Relaxed structures: Pm-3m Cu3Au(100) on Fm-3m TbN(100)

4 cells of Cu3Au(100) on 5 of TbN(100), with [001] along [01-3]; the film is strained by +4.3% and +4.3% in the plane and −6.2% along its normal. The learned potential PET-MAD placed the film on the substrate, for up to three pairs of terminations. DFT then relaxed up to 6 Å on each side of the interface, with the rest of the substrate held and the rest of the film rigid, and the same atoms of each slab alone.

The interface (16 Au, 48 Cu, 45 N and 45 Tb atoms), relaxed in r2SCAN+rVV10:
154
Lattice="3.4758 6.9516 0 -6.9516 3.4758 0 0 0 48" pbc="T T F"
N -1.743 1.734 7.026
Tb -3.476 3.474 6.993
Tb 0 3.474 6.993
N -5.219 5.21 7.026
N -1.743 5.21 7.026
N 1.733 5.21 7.026
Tb -3.476 6.95 6.993
Tb 0 6.95 6.993
N -1.743 8.686 7.026
Tb -3.476 10.425 6.993
N -3.481 3.474 9.349
N -0.005 3.474 9.349
N -3.481 6.95 9.349
N -0.005 6.95 9.349
N 3.47 6.95 9.349
Tb -1.734 1.739 9.366
Tb -5.21 5.214 9.366
Tb -1.734 5.214 9.366
Tb 1.742 5.214 9.366
Tb -1.734 8.69 9.366
Tb 0 0 11.809
N -1.738 1.738 11.809
Tb -3.476 3.476 11.809
Tb 0 3.476 11.809
N -5.214 5.214 11.809
N -1.738 5.214 11.809
N 1.738 5.214 11.809
Tb -3.476 6.952 11.809
Tb 0 6.952 11.809
N -1.738 8.69 11.809
N 0 0 14.266
Tb -1.738 1.738 14.266
N -3.476 3.476 14.266
N 0 3.476 14.266
Tb -5.214 5.214 14.266
Tb -1.738 5.214 14.266
Tb 1.738 5.214 14.266
N -3.476 6.952 14.266
N 0 6.952 14.266
Tb -1.738 8.69 14.266
Tb 0 0 16.724
N -1.738 1.738 16.724
Tb -3.476 3.476 16.724
Tb 0 3.476 16.724
N -5.214 5.214 16.724
N -1.738 5.214 16.724
N 1.738 5.214 16.724
Tb -3.476 6.952 16.724
Tb 0 6.952 16.724
N -1.738 8.69 16.724
N 0 0 19.182
Tb -1.738 1.738 19.182
N -3.476 3.476 19.182
N 0 3.476 19.182
Tb -5.214 5.214 19.182
Tb -1.738 5.214 19.182
Tb 1.738 5.214 19.182
N -3.476 6.952 19.182
N 0 6.952 19.182
Tb -1.738 8.69 19.182
Tb 0 0 21.64
N -1.738 1.738 21.64
Tb -3.476 3.476 21.64
Tb 0 3.476 21.64
N -5.214 5.214 21.64
N -1.738 5.214 21.64
N 1.738 5.214 21.64
Tb -3.476 6.952 21.64
Tb 0 6.952 21.64
N -1.738 8.69 21.64
N -0.004 0.005 24.087
Tb -1.746 1.756 24.085
N -3.476 3.478 24.126
N 0.002 3.482 24.131
Tb -5.21 5.212 24.081
Tb -1.729 5.211 24.103
Tb 1.722 5.212 24.081
N -3.475 6.938 24.105
N -0.009 6.961 24.128
Tb -1.736 8.685 24.089
Tb -0.019 0.011 26.436
N -1.723 1.786 26.409
N -5.197 5.171 26.445
N 1.719 5.192 26.397
Tb -3.477 3.478 26.549
N -1.714 5.231 26.496
Tb -3.484 6.916 26.483
N -1.797 8.682 26.457
Tb 0.028 3.489 26.555
Tb -0.018 6.986 26.553
Cu -1.651 1.878 28.327
Cu 1.94 5.14 28.298
Cu -5.174 4.912 28.407
Cu -2.316 8.745 28.407
Cu -1.696 5.436 28.451
Cu -0.248 0.289 29.298
Cu -3.711 2.232 29.385
Cu 0.641 6.855 29.414
Cu -3.902 6.653 29.577
Au 0.631 2.46 30.422
Au -2.916 4.33 30.406
Au -1.596 7.3 30.457
Cu -0.315 4.882 30.554
Cu -5.436 3.181 30.726
Au 2.366 5.409 30.708
Cu -1.831 1.642 30.756
Cu -3.722 2.267 32.237
Cu 0.557 6.702 32.203
Cu -0.27 0.537 32.29
Cu -1.147 3.27 32.32
Cu -4.643 4.94 32.288
Cu 1.361 3.959 32.41
Cu -2.034 5.729 32.386
Cu -2.834 8.382 32.423
Cu -2.036 1.405 34.067
Au 0.571 2.274 34.067
Cu -5.512 3.143 34.067
Au -2.905 4.012 34.067
Cu -0.298 4.88 34.067
Au 2.309 5.75 34.067
Cu -3.774 6.618 34.067
Au -1.167 7.487 34.067
Cu -0.298 0.536 35.815
Cu -3.774 2.274 35.815
Cu -1.167 3.143 35.815
Cu 1.44 4.012 35.815
Cu -4.643 4.88 35.815
Cu -2.036 5.749 35.815
Cu 0.571 6.618 35.815
Cu -2.905 8.356 35.815
Au 0.571 2.275 37.54
Au -2.905 4.013 37.54
Au 2.308 5.751 37.54
Au -1.167 7.489 37.54
Cu -2.038 1.403 37.554
Cu -5.514 3.141 37.554
Cu -0.3 4.879 37.554
Cu -3.776 6.617 37.554
Cu -0.297 0.535 39.298
Cu -3.773 2.273 39.298
Cu -1.169 3.138 39.298
Cu 1.441 4.011 39.298
Cu -4.645 4.876 39.298
Cu -2.035 5.749 39.298
Cu 0.569 6.614 39.298
Cu -2.907 8.352 39.298
Cu -2.037 1.403 40.891
Cu -5.513 3.141 40.891
Cu -0.299 4.878 40.891
Cu -3.775 6.616 40.891
Au 0.569 2.275 41.045
Au -2.907 4.013 41.045
Au 2.307 5.751 41.045
Au -1.169 7.489 41.045

The strained slab of Pm-3m Cu3Au(100) alone (16 Au and 48 Cu atoms), relaxed in r2SCAN+rVV10:
64
Lattice="3.4758 6.9516 0 -6.9516 3.4758 0 0 0 25.6" pbc="T T F"
Cu -0.311 0.551 6.767
Cu -3.787 2.289 6.767
Cu -1.179 3.157 6.767
Cu 1.427 4.027 6.767
Cu -4.655 4.895 6.767
Cu -2.049 5.765 6.767
Cu 0.559 6.633 6.767
Cu -2.917 8.371 6.767
Cu -2.049 1.419 8.419
Au 0.559 2.289 8.418
Cu -5.524 3.157 8.419
Au -2.917 4.027 8.418
Cu -0.311 4.895 8.419
Au 2.297 5.764 8.418
Cu -3.786 6.633 8.419
Au -1.179 7.502 8.418
Cu -0.31 0.551 10.153
Cu -3.786 2.289 10.153
Cu -1.179 3.157 10.153
Cu 1.428 4.027 10.153
Cu -4.655 4.895 10.153
Cu -2.048 5.764 10.153
Cu 0.559 6.633 10.153
Cu -2.917 8.371 10.153
Cu -2.047 1.42 11.893
Au 0.559 2.289 11.893
Cu -5.523 3.158 11.893
Au -2.916 4.027 11.893
Cu -0.31 4.895 11.893
Au 2.297 5.764 11.893
Cu -3.785 6.633 11.893
Au -1.178 7.502 11.893
Cu -0.31 0.551 13.641
Cu -3.785 2.289 13.641
Cu -1.179 3.158 13.641
Cu 1.428 4.026 13.641
Cu -4.654 4.895 13.641
Cu -2.047 5.764 13.641
Cu 0.559 6.633 13.641
Cu -2.916 8.371 13.641
Cu -2.049 1.418 15.38
Au 0.559 2.29 15.366
Cu -5.525 3.156 15.38
Au -2.916 4.028 15.366
Cu -0.312 4.894 15.38
Au 2.297 5.766 15.366
Cu -3.787 6.632 15.38
Au -1.179 7.503 15.366
Cu -0.308 0.55 17.124
Cu -3.784 2.288 17.124
Cu -1.181 3.153 17.124
Cu 1.43 4.026 17.124
Cu -4.657 4.891 17.124
Cu -2.046 5.763 17.124
Cu 0.557 6.629 17.124
Cu -2.919 8.367 17.124
Cu -2.048 1.418 18.717
Cu -5.524 3.155 18.717
Cu -0.31 4.893 18.717
Cu -3.786 6.631 18.717
Au 0.558 2.29 18.872
Au -2.918 4.028 18.872
Au 2.296 5.766 18.872
Au -1.18 7.504 18.872

The interface (16 Au, 48 Cu, 45 N and 45 Tb atoms), relaxed in r2SCAN+rVV10:
154
Lattice="3.4758 6.9516 0 -6.9516 3.4758 0 0 0 48" pbc="T T F"
Tb -3.476 3.474 6.928
Tb 0 3.474 6.928
Tb -3.476 6.95 6.928
Tb 0 6.95 6.928
Tb -3.476 10.425 6.928
N -1.743 1.734 6.962
N -5.219 5.21 6.962
N -1.743 5.21 6.962
N 1.733 5.21 6.962
N -1.743 8.686 6.962
Tb -1.734 1.739 9.301
N -3.481 3.474 9.284
N -0.005 3.474 9.284
Tb -5.21 5.214 9.301
Tb -1.734 5.214 9.301
Tb 1.742 5.214 9.301
N -3.481 6.95 9.284
N -0.005 6.95 9.284
N 3.47 6.95 9.284
Tb -1.734 8.69 9.301
Tb 0 0 11.744
N -1.738 1.738 11.744
Tb -3.476 3.476 11.744
Tb 0 3.476 11.744
N -5.214 5.214 11.744
N -1.738 5.214 11.744
N 1.738 5.214 11.744
Tb -3.476 6.952 11.744
Tb 0 6.952 11.744
N -1.738 8.69 11.744
N 0 0 14.202
Tb -1.738 1.738 14.202
N -3.476 3.476 14.202
N 0 3.476 14.202
Tb -5.214 5.214 14.202
Tb -1.738 5.214 14.202
Tb 1.738 5.214 14.202
N -3.476 6.952 14.202
N 0 6.952 14.202
Tb -1.738 8.69 14.202
Tb 0 0 16.659
N -1.738 1.738 16.659
Tb -3.476 3.476 16.659
Tb 0 3.476 16.659
N -5.214 5.214 16.659
N -1.738 5.214 16.659
N 1.738 5.214 16.659
Tb -3.476 6.952 16.659
Tb 0 6.952 16.659
N -1.738 8.69 16.659
N 0 0 19.117
Tb -1.738 1.738 19.117
N -3.476 3.476 19.117
N 0 3.476 19.117
Tb -5.214 5.214 19.117
Tb -1.738 5.214 19.117
Tb 1.738 5.214 19.117
N -3.476 6.952 19.117
N 0 6.952 19.117
Tb -1.738 8.69 19.117
Tb 0 0 21.575
N -1.738 1.738 21.575
Tb -3.476 3.476 21.575
Tb 0 3.476 21.575
N -5.214 5.214 21.575
N -1.738 5.214 21.575
N 1.738 5.214 21.575
Tb -3.476 6.952 21.575
Tb 0 6.952 21.575
N -1.738 8.69 21.575
Tb -1.743 1.756 24.029
Tb -5.213 5.218 24.014
Tb -1.729 5.199 24.03
Tb 1.741 5.211 24.035
N 3.473 6.946 24.04
N -3.472 6.962 24.044
N 0 6.953 24.032
Tb -1.741 8.693 24.032
N -3.473 3.473 24.05
N 0 3.484 24.052
N -5.212 5.219 26.294
Tb -0.012 0.029 26.44
N -1.76 1.76 26.364
N -1.714 5.203 26.368
N 1.747 5.271 26.423
Tb 0 6.953 26.41
N -1.747 8.645 26.418
Tb 0.039 3.443 26.511
Tb -3.509 3.513 26.49
Tb -3.459 6.931 26.452
Cu 1.645 5.598 28.433
Cu -1.614 8.373 28.423
Au -2.265 1.74 28.649
Au -1.237 5.212 28.656
Au -6.101 3.671 29.166
Au -4.424 6.769 29.156
Cu -3.57 4.295 29.386
Cu 0.024 2.672 29.468
Cu -0.063 6.981 30.284
Cu -4.345 2.355 30.599
Cu 0.816 4.676 30.578
Cu -3.488 8.678 30.561
Cu -1.085 0.71 30.694
Cu -1.796 3.49 30.738
Cu -2.497 6.198 30.695
Cu -5.217 5.202 30.964
Au -2.664 1.704 32.424
Cu -0.062 2.636 32.398
Au -6.144 3.404 32.424
Cu -3.477 4.323 32.443
Au -0.876 5.256 32.42
Au -4.362 7.035 32.422
Cu -1.751 7.822 32.444
Cu 1.683 6.085 32.472
Cu -0.903 0.873 34.171
Cu -4.379 2.611 34.171
Cu -1.772 3.48 34.171
Cu 0.834 4.349 34.171
Cu -5.248 5.218 34.171
Cu -2.641 6.087 34.171
Cu -0.035 6.955 34.171
Cu -3.51 8.693 34.171
Au -2.641 1.742 35.918
Cu -0.035 2.611 35.918
Au -6.117 3.48 35.918
Cu -3.51 4.349 35.918
Au -0.903 5.218 35.918
Cu 1.703 6.087 35.918
Au -4.379 6.955 35.918
Cu -1.772 7.824 35.918
Cu -0.904 0.872 37.652
Cu -4.38 2.61 37.652
Cu -1.776 3.481 37.652
Cu 0.834 4.348 37.652
Cu -5.251 5.219 37.652
Cu -2.642 6.086 37.652
Cu -0.038 6.957 37.652
Cu -3.513 8.695 37.652
Au -2.642 1.742 39.406
Cu -0.037 2.61 39.417
Au -6.118 3.48 39.406
Cu -3.513 4.348 39.417
Au -0.904 5.218 39.406
Cu 1.701 6.086 39.417
Au -4.38 6.956 39.406
Cu -1.775 7.824 39.417
Cu -0.905 0.873 41.083
Cu -4.381 2.611 41.083
Cu -1.775 3.481 41.084
Cu 0.833 4.349 41.083
Cu -5.251 5.218 41.084
Cu -2.643 6.087 41.083
Cu -0.037 6.956 41.084
Cu -3.513 8.694 41.084

The strained slab of Pm-3m Cu3Au(100) alone (16 Au and 48 Cu atoms), relaxed in r2SCAN+rVV10:
64
Lattice="3.4758 6.9516 0 -6.9516 3.4758 0 0 0 25.6" pbc="T T F"
Au -2.638 1.756 6.758
Au -6.114 3.494 6.758
Au -0.9 5.232 6.758
Au -4.376 6.97 6.758
Cu -0.031 2.625 6.916
Cu -3.507 4.363 6.916
Cu 1.707 6.101 6.916
Cu -1.769 7.839 6.916
Cu -0.899 0.887 8.489
Cu -4.375 2.625 8.489
Cu -1.769 3.494 8.489
Cu 0.838 4.363 8.489
Cu -5.245 5.232 8.489
Cu -2.637 6.101 8.489
Cu -0.031 6.97 8.489
Cu -3.507 8.708 8.489
Au -2.637 1.756 10.227
Cu -0.031 2.625 10.206
Au -6.113 3.494 10.227
Cu -3.506 4.363 10.206
Au -0.899 5.232 10.227
Cu 1.707 6.101 10.206
Au -4.375 6.969 10.227
Cu -1.768 7.838 10.206
Cu -0.899 0.887 11.958
Cu -4.375 2.625 11.958
Cu -1.768 3.493 11.958
Cu 0.839 4.362 11.958
Cu -5.244 5.231 11.958
Cu -2.637 6.1 11.958
Cu -0.03 6.969 11.958
Cu -3.506 8.707 11.958
Au -2.637 1.756 13.706
Cu -0.03 2.625 13.706
Au -6.113 3.493 13.706
Cu -3.506 4.362 13.706
Au -0.899 5.231 13.706
Cu 1.708 6.1 13.706
Au -4.375 6.969 13.706
Cu -1.768 7.838 13.706
Cu -0.9 0.886 15.44
Cu -4.376 2.624 15.44
Cu -1.771 3.495 15.44
Cu 0.838 4.361 15.44
Cu -5.247 5.233 15.44
Cu -2.638 6.099 15.44
Cu -0.034 6.971 15.44
Cu -3.509 8.709 15.44
Au -2.638 1.756 17.194
Cu -0.033 2.624 17.205
Au -6.113 3.494 17.194
Cu -3.508 4.362 17.205
Au -0.9 5.232 17.194
Cu 1.705 6.1 17.205
Au -4.375 6.97 17.194
Cu -1.77 7.837 17.205
Cu -0.901 0.887 18.871
Cu -4.376 2.625 18.871
Cu -1.771 3.494 18.872
Cu 0.837 4.362 18.871
Cu -5.246 5.232 18.872
Cu -2.638 6.1 18.871
Cu -0.033 6.97 18.872
Cu -3.508 8.708 18.872
